Relaxed structures from a DFT study of interstitial Si at the Si core of the basal 30° Shockley partial in SiC (P63mc)

They can include metastable forms and reference structures, such as a clean host or a free molecule. Learned potentials proposed many of the starting structures, and made any amorphous part.

The defect in the dipole's cell (C448Si449), relaxed in r2SCAN:
897
Lattice="19.1785 -20.1684 -0.681 18.2296 20.1684 0.7312 0 0 12.3107" pbc="T T T"
Si 11.869 0.264 0.046
Si 20.818 -2.199 0.134
C 15.395 -0.33 0.085
C 17.269 -17.956 0.193
Si 20.835 -17.333 0.198
C 20.897 -5.353 0.247
Si 19.106 -4.728 0.231
C 19.052 -2.834 0.158
C 24.436 -2.797 0.19
Si 15.492 -2.218 0.192
Si 26.212 -2.133 0.209
C 15.552 -15.43 0.283
C 20.886 -15.443 0.251
Si 19.114 -14.808 0.261
C 19.14 -12.913 0.291
C 24.501 -12.931 0.317
Si 15.586 -12.283 0.323
Si 20.925 -12.291 0.294
C 15.593 -10.399 0.324
C 20.932 -10.399 0.306
Si 17.37 -9.77 0.303
Si 22.714 -9.765 0.329
C 17.362 -7.877 0.286
C 22.705 -7.864 0.325
Si 15.583 -7.257 0.299
Si 20.919 -7.244 0.289
C 15.563 -5.373 0.272
Si 13.783 -4.753 0.311
Si 24.475 -4.697 0.289
C 13.742 -2.861 0.275
Si 10.25 -2.317 0.337
C 13.806 -12.895 0.359
C 10.257 -10.381 0.422
C 26.288 -10.412 0.39
Si 12.037 -9.767 0.372
C 12.033 -7.886 0.354
Si 10.253 -7.28 0.415
Si 26.283 -7.22 0.403
C 10.249 -5.409 0.42
C 26.28 -5.309 0.374
Si 28.07 -9.776 0.457
C 28.066 -7.865 0.485
Si 8.479 -4.782 0.495
C 8.486 -2.904 0.535
C 31.672 -5.356 0.605
Si 29.893 -4.705 0.552
C 29.936 -2.808 0.612
Si 8.667 0.247 0.592
C 3.219 -2.844 0.668
Si 4.997 -2.221 0.651
Si 31.742 -2.195 0.699
C 5.073 -0.328 0.75
Si 3.325 0.312 0.779
Si 35.424 0.322 0.839
C 31.862 -0.292 0.85
Si 30.129 0.374 0.902
C 3.424 2.201 0.876
Si 7.05 2.785 0.94
C 8.847 2.113 0.99
C 30.194 2.267 1.013
Si 33.741 2.851 0.959
C 7.089 4.681 0.998
Si 5.303 5.335 0.967
Si 7.112 7.854 1.045
Si 28.479 3.032 1.085
C 28.496 4.871 1.135
Si 10.698 5.292 1.124
Si 32.019 5.385 1.062
C 10.691 7.206 1.127
Si 26.706 5.441 1.224
C 26.706 7.314 1.222
Si 12.473 7.848 1.208
Si 28.488 7.917 1.164
C 12.465 9.748 1.22
Si 24.925 10.406 1.223
C 24.928 12.286 1.22
C 24.983 2.274 1.275
Si 23.212 2.877 1.349
C 12.498 4.681 1.259
C 23.176 4.764 1.31
Si 16.077 5.348 1.326
Si 21.399 5.379 1.334
C 16.052 7.244 1.283
C 21.381 7.27 1.304
Si 17.827 7.876 1.302
Si 23.15 7.905 1.277
C 17.818 9.765 1.292
C 23.148 9.783 1.261
Si 14.248 10.386 1.264
Si 19.596 10.4 1.29
C 14.253 12.287 1.286
C 19.603 12.293 1.299
Si 12.471 12.917 1.254
Si 17.827 12.914 1.309
Si 23.157 12.911 1.268
C 17.852 14.804 1.342
C 23.173 14.794 1.3
Si 16.08 15.436 1.343
Si 21.409 15.432 1.338
Si 25.023 0.37 1.359
C 14.341 2.189 1.42
C 19.705 2.217 1.42
Si 12.524 2.784 1.353
Si 17.917 2.837 1.422
C 17.865 4.726 1.354
C 16.131 17.333 1.405
Si 17.922 17.963 1.42
C 23.312 -0.295 1.496
Si 19.804 0.321 1.527
C 18.003 19.859 1.498
C 18.057 -0.321 1.571
Si 14.452 0.298 1.599
C 19.93 -17.96 1.722
Si 18.167 -17.328 1.74
C 16.395 -2.845 1.731
C 21.734 -2.822 1.696
Si 18.151 -2.21 1.685
Si 23.51 -2.179 1.696
C 12.663 -0.351 1.693
C 18.214 -15.439 1.794
Si 16.447 -14.802 1.822
Si 21.792 -14.817 1.799
C 21.818 -12.919 1.83
Si 18.252 -12.288 1.835
C 18.26 -10.401 1.841
Si 20.039 -9.768 1.841
C 14.695 -7.877 1.846
C 20.03 -7.872 1.829
Si 18.249 -7.251 1.819
C 18.226 -5.364 1.782
C 23.583 -5.336 1.829
Si 16.443 -4.737 1.793
Si 21.785 -4.717 1.78
C 27.213 -2.743 1.818
Si 12.829 -2.233 1.807
C 16.471 -12.91 1.853
Si 12.924 -12.267 1.909
Si 23.606 -12.298 1.854
C 12.928 -10.391 1.903
C 23.608 -10.402 1.874
Si 14.703 -9.767 1.865
Si 25.392 -9.769 1.919
C 25.385 -7.86 1.928
Si 12.914 -7.262 1.882
Si 23.598 -7.233 1.869
C 12.895 -5.376 1.866
Si 11.114 -4.755 1.942
Si 27.191 -4.671 1.923
Si 9.363 -9.767 1.97
C 9.362 -7.892 1.959
Si 7.588 -7.272 2.019
Si 28.965 -7.237 2.042
C 7.597 -5.397 2.044
C 11.067 -2.83 1.95
C 28.976 -5.333 2.06
Si 5.838 -4.748 2.105
Si 7.665 -2.258 2.117
Si 32.579 -4.729 2.167
C 5.875 -2.855 2.164
C 32.631 -2.827 2.233
Si 2.347 -2.209 2.218
Si 29.032 -2.172 2.162
C 7.825 -0.367 2.196
Si 27.569 0.725 2.201
Si 34.431 -2.204 2.271
C 2.419 -0.314 2.295
Si 0.667 0.318 2.318
Si 6.025 0.286 2.279
C 34.525 -0.306 2.366
Si 32.775 0.334 2.396
C 6.124 2.173 2.446
Si 4.343 2.818 2.432
C 29.229 -0.278 2.466
C 32.842 2.224 2.493
C 4.393 4.71 2.49
C 27.601 2.484 2.633
Si 9.781 2.724 2.62
Si 31.093 2.881 2.552
C 9.791 4.642 2.627
C 31.124 4.762 2.607
Si 8.001 5.305 2.562
C 8.008 7.215 2.588
Si 29.368 5.433 2.683
C 29.376 7.308 2.696
Si 9.793 7.843 2.656
C 9.787 9.747 2.685
Si 25.828 2.955 2.787
C 25.814 4.821 2.781
Si 13.396 5.326 2.8
Si 24.044 5.414 2.833
C 13.376 7.227 2.762
C 18.72 7.256 2.848
C 24.037 7.295 2.813
Si 15.154 7.863 2.811
Si 20.492 7.887 2.842
Si 25.814 7.913 2.769
C 15.144 9.756 2.808
C 20.485 9.773 2.827
C 25.814 9.786 2.754
Si 11.57 10.385 2.75
Si 16.925 10.393 2.829
Si 22.261 10.406 2.806
C 11.57 12.292 2.778
C 16.932 12.29 2.844
C 22.266 12.294 2.809
Si 15.152 12.912 2.834
Si 20.494 12.916 2.839
C 25.979 -0.233 2.858
C 11.607 2.134 2.896
C 22.358 2.235 2.915
Si 15.239 2.823 2.948
Si 20.577 2.85 2.943
C 15.191 4.712 2.866
C 20.526 4.739 2.886
Si 18.744 5.361 2.886
C 15.177 14.805 2.867
C 20.515 14.802 2.871
Si 18.748 15.435 2.89
C 18.794 17.33 2.949
Si 22.442 0.338 3.03
C 17.038 2.206 2.971
C 15.404 -0.334 3.13
C 20.698 -0.31 3.085
Si 17.15 0.31 3.085
C 19.052 -2.833 3.239
Si 20.819 -2.199 3.213
C 17.268 -17.956 3.269
Si 20.836 -17.334 3.273
C 20.887 -15.444 3.328
Si 19.113 -14.809 3.337
C 15.564 -5.374 3.346
C 20.897 -5.355 3.325
Si 19.107 -4.728 3.31
C 13.744 -2.865 3.332
C 24.465 -2.787 3.268
Si 15.493 -2.221 3.257
Si 26.301 -2.14 3.317
Si 11.792 0.254 3.294
C 15.551 -15.431 3.36
C 13.806 -12.897 3.436
C 19.14 -12.914 3.369
C 24.498 -12.929 3.395
Si 15.586 -12.284 3.399
Si 20.925 -12.291 3.371
C 15.593 -10.4 3.398
C 20.931 -10.4 3.383
Si 12.037 -9.768 3.448
Si 17.37 -9.77 3.38
Si 22.714 -9.768 3.406
C 12.033 -7.887 3.432
C 17.363 -7.878 3.362
C 22.705 -7.867 3.402
Si 15.584 -7.258 3.376
Si 20.919 -7.245 3.366
Si 13.784 -4.755 3.383
Si 24.484 -4.692 3.367
C 10.256 -10.381 3.5
C 26.287 -10.413 3.468
Si 28.071 -9.78 3.534
Si 10.253 -7.282 3.483
Si 26.282 -7.231 3.478
C 10.248 -5.412 3.49
C 26.281 -5.328 3.451
C 28.067 -7.871 3.563
Si 8.476 -4.788 3.583
Si 29.891 -4.725 3.634
C 8.474 -2.915 3.646
Si 10.229 -2.315 3.597
C 31.674 -5.363 3.684
C 3.219 -2.844 3.739
C 29.945 -2.83 3.695
Si 4.999 -2.221 3.721
Si 31.748 -2.204 3.782
C 5.082 -0.327 3.793
Si 3.328 0.311 3.836
Si 8.593 0.262 3.841
C 31.893 -0.302 3.932
Si 35.426 0.321 3.918
Si 30.204 0.409 4.025
C 3.426 2.2 3.95
Si 7.035 2.8 4.025
Si 33.74 2.85 4.038
Si 5.299 5.339 4.045
Si 27.908 -0.401 4.066
C 8.812 2.137 4.086
C 30.206 2.262 4.104
C 7.081 4.691 4.077
Si 32.019 5.382 4.142
Si 7.111 7.853 4.122
C 10.218 -0.506 4.159
Si 28.456 2.925 4.204
C 28.486 4.809 4.231
Si 10.7 5.292 4.198
C 10.691 7.205 4.203
Si 28.486 7.916 4.243
C 12.503 4.685 4.33
Si 26.71 5.425 4.305
C 26.709 7.304 4.301
Si 12.473 7.846 4.285
C 12.466 9.746 4.297
C 23.148 9.782 4.34
Si 14.249 10.384 4.342
Si 24.925 10.406 4.3
C 24.928 12.287 4.297
Si 12.474 12.912 4.333
Si 23.157 12.912 4.344
C 25.011 2.272 4.364
Si 12.537 2.794 4.425
Si 23.228 2.87 4.431
C 17.864 4.725 4.433
C 23.182 4.759 4.388
Si 16.076 5.346 4.404
Si 21.403 5.376 4.413
C 16.052 7.243 4.361
C 21.383 7.268 4.382
Si 17.827 7.875 4.38
Si 23.151 7.904 4.356
C 17.818 9.764 4.37
Si 19.596 10.4 4.369
C 14.255 12.285 4.363
C 19.603 12.293 4.377
Si 17.827 12.914 4.388
C 17.852 14.804 4.42
C 23.173 14.794 4.373
Si 16.08 15.435 4.421
Si 21.409 15.432 4.413
Si 25.109 0.377 4.454
C 14.357 2.19 4.492
C 19.705 2.216 4.498
Si 17.916 2.835 4.5
C 16.132 17.332 4.482
Si 17.922 17.963 4.498
C 23.365 -0.288 4.571
Si 19.798 0.32 4.608
C 18.004 19.858 4.577
C 12.847 -0.366 4.75
C 18.042 -0.32 4.652
Si 14.537 0.297 4.66
C 19.933 -17.961 4.799
Si 18.168 -17.329 4.818
C 16.384 -2.841 4.81
C 21.739 -2.82 4.77
Si 18.145 -2.209 4.763
Si 23.517 -2.18 4.761
C 18.215 -15.44 4.871
Si 16.447 -14.803 4.9
Si 21.788 -14.813 4.877
C 16.47 -12.91 4.93
C 21.816 -12.917 4.908
Si 18.252 -12.289 4.912
Si 23.605 -12.299 4.932
C 18.259 -10.401 4.918
Si 14.708 -9.773 4.943
Si 20.039 -9.769 4.919
C 14.706 -7.89 4.924
C 20.03 -7.873 4.906
Si 18.247 -7.251 4.896
Si 23.598 -7.239 4.945
C 12.928 -5.415 4.943
C 18.223 -5.363 4.86
C 23.583 -5.344 4.902
Si 16.438 -4.736 4.871
Si 21.787 -4.718 4.856
Si 12.874 -2.26 4.88
Si 12.924 -12.267 4.986
C 12.929 -10.391 4.98
C 23.608 -10.404 4.952
Si 9.365 -9.764 5.048
Si 25.392 -9.772 4.998
C 9.364 -7.885 5.037
C 25.386 -7.865 5.009
Si 12.931 -7.282 4.959
Si 11.155 -4.835 5.016
Si 27.171 -4.745 5.033
C 11.168 -3.006 5.019
C 27.166 -2.888 4.986
Si 7.587 -7.274 5.099
Si 28.968 -7.249 5.123
C 7.589 -5.402 5.124
C 28.978 -5.354 5.146
Si 5.828 -4.754 5.183
Si 32.582 -4.733 5.245
C 5.843 -2.868 5.244
Si 7.601 -2.25 5.199
Si 29.017 -2.245 5.234
C 32.637 -2.833 5.312
Si 2.354 -2.209 5.295
Si 34.435 -2.205 5.349
C 7.614 -0.358 5.296
C 2.438 -0.314 5.372
C 34.535 -0.308 5.446
Si 0.676 0.317 5.396
Si 5.928 0.302 5.37
Si 32.791 0.332 5.488
C 6.1 2.187 5.527
Si 4.332 2.829 5.512
C 29.274 -0.313 5.59
C 32.848 2.223 5.573
Si 31.1 2.879 5.646
C 4.387 4.717 5.568
Si 8.002 5.305 5.639
Si 9.8 2.737 5.688
C 9.797 4.649 5.704
C 31.127 4.762 5.687
C 8.008 7.215 5.667
Si 9.793 7.84 5.734
C 27.605 2.408 5.784
Si 29.369 5.43 5.751
C 13.374 7.224 5.841
C 29.377 7.305 5.769
Si 25.817 7.911 5.846
C 9.788 9.744 5.763
C 25.815 9.785 5.831
Si 11.571 10.381 5.828
C 10.244 -0.515 5.899
Si 25.842 2.935 5.885
C 15.19 4.711 5.947
C 25.822 4.805 5.865
Si 13.393 5.322 5.881
Si 24.051 5.405 5.912
C 18.721 7.255 5.925
C 24.041 7.29 5.891
Si 15.154 7.861 5.889
Si 20.493 7.886 5.92
C 15.144 9.754 5.886
C 20.485 9.772 5.905
Si 16.925 10.392 5.907
Si 22.261 10.406 5.884
C 11.574 12.284 5.857
C 16.932 12.289 5.921
C 22.267 12.295 5.887
Si 15.153 12.91 5.912
Si 20.495 12.916 5.916
C 15.179 14.803 5.945
C 20.517 14.803 5.949
C 25.955 -0.315 6.027
C 11.638 2.152 5.955
C 22.364 2.231 5.992
Si 15.236 2.821 6.028
Si 20.581 2.847 6.02
C 20.529 4.737 5.964
Si 18.746 5.36 5.963
Si 18.749 15.436 5.968
C 18.797 17.331 6.027
Si 22.461 0.334 6.1
Si 27.585 0.598 6.123
C 17.035 2.206 6.052
C 15.395 -0.33 6.24
C 20.71 -0.311 6.158
Si 11.869 0.264 6.201
Si 17.146 0.311 6.182
C 17.271 -17.957 6.348
C 19.054 -2.833 6.313
Si 15.493 -2.218 6.347
Si 20.821 -2.2 6.287
Si 20.834 -17.334 6.353
C 15.553 -15.431 6.439
C 20.886 -15.444 6.406
Si 19.113 -14.809 6.416
C 19.14 -12.914 6.446
Si 20.925 -12.292 6.449
C 17.363 -7.877 6.441
Si 20.919 -7.246 6.444
C 15.563 -5.373 6.427
C 20.897 -5.355 6.402
Si 19.107 -4.728 6.386
Si 24.47 -4.716 6.448
C 13.743 -2.861 6.43
C 24.425 -2.816 6.353
Si 26.207 -2.186 6.38
C 13.807 -12.896 6.514
C 24.5 -12.933 6.473
Si 15.586 -12.283 6.478
C 15.593 -10.4 6.479
C 20.931 -10.401 6.461
C 26.286 -10.415 6.548
Si 12.037 -9.768 6.527
Si 17.37 -9.77 6.458
Si 22.713 -9.768 6.484
C 12.033 -7.887 6.51
C 22.705 -7.867 6.481
Si 15.584 -7.258 6.454
Si 13.783 -4.753 6.466
Si 10.25 -2.317 6.492
C 10.257 -10.383 6.577
Si 28.071 -9.783 6.614
C 28.066 -7.876 6.644
Si 10.253 -7.28 6.57
Si 26.276 -7.248 6.572
C 10.249 -5.41 6.575
C 26.264 -5.361 6.555
Si 8.479 -4.782 6.65
Si 29.899 -4.728 6.719
C 8.486 -2.904 6.691
Si 8.666 0.247 6.747
C 31.679 -5.365 6.762
C 3.219 -2.844 6.823
C 29.953 -2.838 6.784
Si 4.997 -2.221 6.807
Si 31.754 -2.201 6.858
C 5.072 -0.328 6.905
Si 3.324 0.311 6.935
C 31.904 -0.299 7.01
Si 35.427 0.32 7
C 3.424 2.201 7.031
Si 30.178 0.353 7.11
C 8.847 2.113 7.146
Si 7.05 2.784 7.095
Si 33.742 2.849 7.118
Si 5.302 5.334 7.122
C 30.212 2.253 7.185
C 7.089 4.681 7.154
Si 32.02 5.384 7.221
Si 7.111 7.852 7.2
Si 28.488 2.991 7.299
C 28.497 4.844 7.312
Si 10.698 5.292 7.279
C 10.69 7.205 7.283
Si 28.488 7.914 7.319
C 12.498 4.68 7.414
Si 26.712 5.429 7.384
C 16.053 7.244 7.439
C 26.709 7.305 7.379
Si 12.473 7.846 7.364
Si 23.153 7.9 7.433
C 12.466 9.745 7.376
C 17.818 9.764 7.447
C 23.148 9.78 7.417
Si 14.25 10.383 7.42
Si 19.596 10.399 7.446
Si 24.925 10.404 7.378
C 14.256 12.283 7.442
C 24.927 12.285 7.375
Si 12.475 12.91 7.41
Si 23.157 12.911 7.423
C 25.003 2.247 7.45
Si 12.524 2.784 7.509
Si 23.226 2.864 7.512
C 17.865 4.726 7.509
C 23.184 4.754 7.467
Si 16.077 5.348 7.481
Si 21.405 5.373 7.491
C 21.384 7.266 7.46
Si 17.827 7.875 7.458
C 19.603 12.293 7.454
Si 17.827 12.914 7.465
C 17.852 14.804 7.498
C 23.173 14.794 7.456
Si 16.081 15.435 7.499
Si 21.409 15.432 7.493
Si 25.077 0.341 7.578
C 14.341 2.188 7.575
C 19.706 2.216 7.573
Si 17.918 2.837 7.576
C 16.133 17.332 7.561
Si 17.923 17.962 7.576
C 18.059 -0.321 7.725
C 23.343 -0.301 7.67
Si 19.807 0.32 7.682
C 18.005 19.858 7.654
Si 18.152 -2.21 7.84
Si 23.498 -2.188 7.847
C 12.663 -0.351 7.848
Si 14.452 0.298 7.753
C 19.931 -17.96 7.878
Si 18.168 -17.328 7.897
C 18.215 -15.439 7.949
C 18.226 -5.364 7.937
Si 16.443 -4.737 7.948
Si 21.781 -4.721 7.937
C 16.395 -2.845 7.886
C 21.727 -2.825 7.854
Si 16.448 -14.802 7.978
Si 21.791 -14.818 7.955
C 16.471 -12.91 8.008
C 21.817 -12.92 7.986
Si 18.252 -12.288 7.99
Si 23.604 -12.3 8.01
C 18.26 -10.401 7.996
C 23.606 -10.406 8.03
Si 14.704 -9.766 8.021
Si 20.039 -9.768 7.996
C 14.696 -7.876 8.002
C 20.031 -7.873 7.984
Si 12.914 -7.261 8.037
Si 18.249 -7.251 7.973
Si 23.595 -7.24 8.027
C 12.895 -5.376 8.021
C 23.577 -5.344 7.988
C 27.207 -2.744 7.995
Si 12.829 -2.233 7.962
Si 12.927 -12.264 8.064
C 12.929 -10.389 8.058
Si 9.363 -9.767 8.124
Si 25.39 -9.776 8.081
C 9.361 -7.892 8.114
C 25.38 -7.873 8.096
Si 11.114 -4.755 8.098
Si 27.187 -4.68 8.078
C 11.067 -2.83 8.105
Si 7.588 -7.272 8.174
Si 28.964 -7.241 8.2
C 7.597 -5.397 8.199
C 28.974 -5.339 8.223
Si 5.837 -4.748 8.26
Si 32.583 -4.729 8.324
C 5.875 -2.855 8.319
Si 7.664 -2.258 8.272
Si 29.05 -2.173 8.306
C 32.637 -2.83 8.393
Si 2.347 -2.209 8.374
Si 34.434 -2.204 8.43
C 7.825 -0.367 8.351
Si 6.025 0.286 8.434
C 2.419 -0.314 8.451
C 34.531 -0.307 8.53
Si 0.668 0.318 8.476
Si 27.636 0.56 8.484
C 29.273 -0.295 8.619
Si 32.778 0.33 8.569
C 6.124 2.173 8.602
Si 4.343 2.818 8.587
C 4.393 4.71 8.645
C 32.851 2.222 8.654
Si 31.101 2.873 8.722
Si 8.001 5.304 8.717
C 8.008 7.214 8.745
Si 9.781 2.724 8.776
C 9.791 4.641 8.783
C 31.13 4.762 8.766
Si 29.376 5.438 8.838
C 29.38 7.311 8.85
Si 9.793 7.841 8.813
C 9.788 9.744 8.842
C 27.623 2.381 8.851
C 25.829 4.797 8.939
C 13.376 7.226 8.918
Si 25.817 7.911 8.924
C 25.814 9.784 8.908
Si 11.57 10.383 8.906
C 11.57 12.29 8.935
Si 25.853 2.922 8.961
C 15.191 4.712 9.021
C 20.527 4.737 9.041
Si 13.395 5.326 8.955
Si 18.745 5.361 9.041
Si 24.054 5.401 8.989
C 18.721 7.255 9.003
C 24.043 7.287 8.969
Si 15.154 7.863 8.967
Si 20.493 7.886 8.997
C 15.144 9.755 8.964
C 20.485 9.772 8.982
Si 16.925 10.392 8.984
Si 22.261 10.405 8.961
C 16.932 12.289 8.999
C 22.267 12.293 8.964
Si 15.153 12.911 8.99
Si 20.494 12.916 8.994
C 15.18 14.804 9.023
C 20.516 14.802 9.027
Si 18.748 15.435 9.046
C 26.056 -0.25 9.13
C 11.607 2.134 9.051
C 17.037 2.206 9.125
C 22.354 2.231 9.07
Si 15.239 2.823 9.102
Si 20.575 2.848 9.097
C 18.794 17.329 9.105
C 20.697 -0.311 9.24
Si 17.148 0.31 9.239
Si 22.443 0.335 9.188
C 15.403 -0.334 9.284
C 17.271 -17.956 9.428
Si 20.836 -17.334 9.429
C 19.049 -2.834 9.395
C 24.448 -2.791 9.423
Si 15.492 -2.222 9.412
Si 20.814 -2.199 9.369
Si 26.238 -2.122 9.447
Si 11.792 0.254 9.449
C 15.555 -15.43 9.516
C 20.887 -15.444 9.484
Si 19.114 -14.809 9.493
C 19.14 -12.914 9.524
Si 20.925 -12.291 9.526
C 20.931 -10.401 9.539
Si 17.371 -9.769 9.535
C 17.363 -7.877 9.517
Si 15.584 -7.257 9.531
Si 20.917 -7.246 9.523
C 15.564 -5.373 9.501
C 20.894 -5.355 9.482
Si 13.784 -4.755 9.538
Si 19.104 -4.729 9.466
Si 24.478 -4.695 9.521
C 13.743 -2.865 9.487
C 13.809 -12.894 9.592
C 24.498 -12.929 9.551
Si 15.587 -12.282 9.554
C 15.594 -10.399 9.554
C 26.288 -10.416 9.626
Si 12.037 -9.766 9.603
Si 22.713 -9.768 9.563
C 12.034 -7.886 9.587
C 22.702 -7.868 9.56
Si 10.253 -7.281 9.638
Si 26.282 -7.224 9.637
C 10.248 -5.412 9.646
C 26.28 -5.312 9.609
C 10.256 -10.377 9.655
Si 28.07 -9.779 9.691
C 28.065 -7.868 9.72
Si 8.476 -4.788 9.739
C 31.672 -5.356 9.839
Si 29.892 -4.708 9.792
C 8.474 -2.915 9.801
Si 10.229 -2.315 9.752
C 3.219 -2.844 9.895
C 29.936 -2.808 9.858
Si 4.999 -2.221 9.876
Si 31.748 -2.192 9.937
C 5.082 -0.327 9.949
Si 3.329 0.311 9.992
Si 8.593 0.262 9.997
C 31.863 -0.293 10.093
Si 35.426 0.321 10.079
C 3.427 2.2 10.106
Si 30.108 0.356 10.161
C 8.812 2.137 10.242
Si 7.035 2.8 10.18
Si 33.743 2.85 10.195
C 7.081 4.691 10.233
Si 5.299 5.339 10.201
C 10.218 -0.506 10.315
C 30.207 2.249 10.258
Si 32.023 5.386 10.296
Si 7.111 7.852 10.279
Si 28.48 2.954 10.357
C 28.493 4.826 10.383
Si 10.7 5.292 10.354
C 10.691 7.205 10.359
Si 12.473 7.847 10.441
Si 28.488 7.921 10.395
C 24.992 2.267 10.52
C 12.503 4.685 10.485
C 23.18 4.758 10.543
Si 26.714 5.428 10.458
C 16.052 7.243 10.517
C 21.383 7.268 10.537
C 26.71 7.307 10.455
Si 17.827 7.875 10.535
Si 23.152 7.902 10.509
C 12.465 9.747 10.454
C 17.817 9.765 10.525
C 23.149 9.781 10.494
Si 14.248 10.386 10.497
Si 19.596 10.4 10.523
Si 24.925 10.406 10.454
C 14.253 12.287 10.519
C 19.603 12.293 10.532
C 24.928 12.287 10.452
Si 12.471 12.917 10.488
Si 17.827 12.914 10.543
Si 23.157 12.912 10.498
C 23.173 14.795 10.528
Si 25.104 0.372 10.622
C 14.358 2.19 10.647
Si 12.537 2.794 10.58
Si 23.219 2.87 10.585
C 17.863 4.725 10.587
Si 16.075 5.347 10.559
Si 21.402 5.376 10.567
C 17.852 14.804 10.576
Si 16.081 15.436 10.578
Si 21.409 15.432 10.569
C 16.134 17.332 10.64
C 23.356 -0.287 10.728
C 19.7 2.216 10.652
Si 17.913 2.835 10.654
Si 17.923 17.963 10.655
C 18.005 19.858 10.736
C 18.036 -0.32 10.805
Si 14.537 0.297 10.815
Si 19.79 0.32 10.76
C 21.734 -2.82 10.927
Si 18.143 -2.209 10.919
Si 23.506 -2.173 10.919
C 12.847 -0.366 10.905
C 19.934 -17.961 10.956
Si 18.169 -17.328 10.974
C 18.216 -15.439 11.027
Si 21.789 -14.813 11.033
C 18.222 -5.363 11.016
Si 16.437 -4.736 11.027
Si 21.784 -4.717 11.012
C 16.383 -2.842 10.966
Si 12.874 -2.26 11.036
Si 16.448 -14.801 11.056
C 16.471 -12.909 11.086
C 21.816 -12.916 11.064
Si 12.928 -12.261 11.14
Si 18.252 -12.288 11.068
Si 23.605 -12.298 11.088
C 12.931 -10.386 11.136
C 18.259 -10.4 11.074
C 23.609 -10.402 11.108
Si 14.709 -9.771 11.098
Si 20.038 -9.768 11.075
C 14.707 -7.889 11.079
C 20.029 -7.872 11.063
Si 12.931 -7.281 11.115
Si 18.246 -7.251 11.052
Si 23.597 -7.234 11.101
C 12.928 -5.415 11.099
C 23.582 -5.337 11.059
C 27.199 -2.734 11.066
Si 9.365 -9.762 11.203
Si 25.393 -9.768 11.154
C 9.364 -7.884 11.193
C 25.386 -7.857 11.165
Si 11.155 -4.835 11.172
Si 27.187 -4.665 11.153
C 11.168 -3.006 11.175
Si 7.587 -7.273 11.254
Si 28.963 -7.234 11.276
C 7.589 -5.402 11.279
C 28.972 -5.33 11.296
Si 5.828 -4.754 11.338
Si 32.581 -4.726 11.4
C 5.843 -2.868 11.399
Si 7.602 -2.25 11.354
Si 29.022 -2.156 11.387
C 32.635 -2.828 11.468
Si 2.354 -2.209 11.451
Si 34.431 -2.203 11.505
C 7.614 -0.358 11.451
C 2.439 -0.314 11.528
Si 5.928 0.302 11.525
C 34.523 -0.306 11.603
Si 0.677 0.317 11.552
Si 32.769 0.333 11.633
C 29.166 -0.259 11.672
C 6.1 2.187 11.682
C 32.847 2.225 11.729
Si 4.333 2.83 11.667
C 4.387 4.718 11.723
Si 9.8 2.737 11.843
Si 31.099 2.878 11.784
C 31.129 4.765 11.837
Si 8.003 5.305 11.794
C 8.009 7.215 11.823
C 27.589 2.407 11.887
C 9.797 4.648 11.859
Si 29.379 5.45 11.898
C 29.381 7.319 11.921
Si 9.793 7.842 11.89
C 9.788 9.747 11.919
Si 25.829 2.949 12.022
C 25.821 4.815 12.015
Si 13.393 5.323 12.036
C 13.374 7.225 11.996
C 24.04 7.293 12.046
Si 15.153 7.863 12.044
Si 25.816 7.915 11.999
C 15.144 9.756 12.042
C 25.815 9.788 11.985
Si 11.569 10.386 11.983
Si 22.261 10.407 12.038
C 11.569 12.294 12.012
C 22.268 12.295 12.042
C 10.244 -0.515 12.054
C 11.638 2.152 12.111
C 22.351 2.234 12.144
C 15.189 4.711 12.102
C 20.525 4.739 12.118
Si 18.744 5.362 12.117
Si 24.047 5.41 12.066
C 18.72 7.256 12.08
Si 20.492 7.887 12.074
C 20.485 9.773 12.06
Si 16.925 10.393 12.062
C 16.931 12.29 12.077
Si 15.152 12.912 12.067
Si 20.495 12.916 12.071
C 15.178 14.805 12.1
C 20.517 14.803 12.104
Si 18.75 15.436 12.124
C 25.947 -0.275 12.161
Si 22.437 0.338 12.248
Si 27.588 0.583 12.217
C 17.035 2.206 12.208
Si 15.235 2.822 12.184
Si 20.572 2.85 12.174
C 18.798 17.331 12.183
C 20.694 -0.311 12.308
Si 17.144 0.311 12.338
